Relaxed structures: Fm-3m RbF(100) on I-4 ZnAl2Se4(100)

4 cells of RbF(100) on 1 of ZnAl2Se4(100), with [001] along [010]; the film is strained by −0.8% and −2.9% in the plane and +1.0% along its normal. The learned potential PET-MAD placed the film on the substrate, for up to three pairs of terminations. DFT then relaxed up to 6 Å on each side of the interface, with the rest of the substrate held and the rest of the film rigid, and the same atoms of each slab alone.

The interface (14 Al, 28 F, 28 Rb, 28 Se and 7 Zn atoms), relaxed in r2SCAN+rVV10:
105
Lattice="5.5429 0 0 0 10.8518 0 0 0 53.76" pbc="T T F"
Se 1.463 1.282 7.002
Se 4.113 4.137 7.114
Al 2.74 2.65 8.345
Zn 0.349 0.457 8.834
Al 5.171 4.981 8.935
Se 4.135 6.881 9.891
Se 1.454 9.416 9.945
Se 4.095 1.47 10.041
Se 1.417 3.954 10.008
Zn 2.758 5.45 11.392
Al 0.011 8.152 11.373
Al 2.786 10.835 11.36
Se 1.373 1.414 12.689
Se 4.231 3.991 12.742
Se 1.403 6.86 12.833
Se 4.083 9.417 12.777
Zn 0 0 14.145
Al 2.771 2.713 14.145
Al 0 5.426 14.145
Se 1.312 3.991 15.548
Se 4.14 6.86 15.457
Se 1.46 9.417 15.513
Se 4.175 1.435 15.604
Al 2.771 0 16.916
Zn 2.771 5.426 16.916
Al 0 8.139 16.916
Se 1.368 1.435 18.228
Se 4.231 3.991 18.284
Se 4.083 9.417 18.32
Se 1.403 6.86 18.376
Zn 0 0 19.688
Al 2.771 2.713 19.688
Al 0 5.426 19.688
Se 4.14 6.882 20.983
Se 1.448 9.401 21.048
Se 4.171 1.413 21.146
Se 1.315 4.009 21.098
Zn 2.787 5.477 22.431
Al 5.528 8.147 22.467
Al 2.755 10.824 22.46
Se 1.452 1.477 23.767
Se 4.108 3.963 23.823
Se 4.079 9.408 23.891
Se 1.397 6.878 23.96
Al 0.356 4.967 24.9
Zn 5.213 0.452 24.97
Al 2.8 2.637 25.48
Se 1.401 4.093 26.716
Se 4.086 1.264 26.806
F 2.619 2.722 29.822
Rb 5.396 2.71 29.8
Rb 2.65 5.431 29.827
F 5.417 5.435 29.822
F 2.628 8.136 29.836
Rb 5.4 8.143 29.786
Rb 2.605 10.85 29.805
F 5.384 10.839 29.873
Rb 2.626 2.7 32.611
F 5.396 2.705 32.612
F 2.635 5.415 32.613
Rb 5.407 5.414 32.614
Rb 2.632 8.132 32.614
F 5.403 8.125 32.59
F 2.621 10.842 32.612
Rb 5.392 10.842 32.625
F 2.625 2.699 35.428
Rb 5.396 2.699 35.428
Rb 2.625 5.412 35.428
F 5.396 5.412 35.428
F 2.625 8.124 35.428
Rb 5.396 8.124 35.428
Rb 2.625 10.837 35.428
F 5.396 10.837 35.428
Rb 2.625 2.699 38.251
F 5.396 2.699 38.251
F 2.625 5.412 38.251
Rb 5.396 5.412 38.251
Rb 2.625 8.124 38.251
F 5.396 8.124 38.251
F 2.625 10.837 38.251
Rb 5.396 10.837 38.251
F 2.625 2.699 41.074
Rb 5.396 2.699 41.074
Rb 2.625 5.412 41.074
F 5.396 5.412 41.074
F 2.625 8.124 41.074
Rb 5.396 8.124 41.074
Rb 2.625 10.837 41.074
F 5.396 10.837 41.074
Rb 2.633 2.706 43.891
F 5.398 2.705 43.925
F 2.627 5.418 43.925
Rb 5.404 5.419 43.891
Rb 2.633 8.132 43.891
F 5.398 8.131 43.925
F 2.627 10.844 43.925
Rb 5.404 10.845 43.891
F 2.622 2.699 46.666
Rb 5.395 2.699 46.727
Rb 2.623 5.412 46.727
F 5.394 5.412 46.666
F 2.622 8.124 46.666
Rb 5.395 8.125 46.727
Rb 2.623 10.838 46.727
F 5.394 10.837 46.666

The strained slab of Fm-3m RbF(100) alone (28 F and 28 Rb atoms), relaxed in r2SCAN+rVV10:
56
Lattice="5.5429 0 0 0 10.8518 0 0 0 30.24" pbc="T T F"
Rb 5.387 2.682 6.644
Rb 2.615 5.395 6.644
Rb 5.387 8.108 6.644
Rb 2.615 10.821 6.644
F 2.614 2.682 6.705
F 5.386 5.395 6.705
F 2.614 8.108 6.705
F 5.386 10.821 6.705
Rb 2.616 2.682 9.482
F 5.386 2.683 9.451
F 2.614 5.396 9.451
Rb 5.388 5.395 9.482
Rb 2.616 8.108 9.482
F 5.386 8.108 9.451
F 2.614 10.822 9.451
Rb 5.388 10.821 9.482
F 2.617 2.682 12.298
Rb 5.388 2.682 12.298
Rb 2.617 5.394 12.298
F 5.388 5.394 12.298
F 2.617 8.107 12.298
Rb 5.388 8.107 12.298
Rb 2.617 10.82 12.298
F 5.388 10.82 12.298
Rb 2.617 2.682 15.121
F 5.388 2.682 15.121
F 2.617 5.394 15.121
Rb 5.388 5.394 15.121
Rb 2.617 8.107 15.121
F 5.388 8.107 15.121
F 2.617 10.82 15.121
Rb 5.388 10.82 15.121
F 2.617 2.682 17.943
Rb 5.388 2.682 17.943
Rb 2.617 5.394 17.943
F 5.388 5.394 17.943
F 2.617 8.107 17.943
Rb 5.388 8.107 17.943
Rb 2.617 10.82 17.943
F 5.388 10.82 17.943
Rb 2.625 2.689 20.761
F 5.39 2.688 20.794
F 2.619 5.401 20.794
Rb 5.396 5.402 20.761
Rb 2.625 8.115 20.761
F 5.39 8.114 20.794
F 2.619 10.827 20.794
Rb 5.396 10.828 20.761
F 2.614 2.682 23.535
F 5.386 5.394 23.535
F 2.614 8.107 23.535
F 5.386 10.82 23.535
Rb 5.387 2.682 23.596
Rb 2.615 5.395 23.596
Rb 5.387 8.108 23.596
Rb 2.615 10.821 23.596
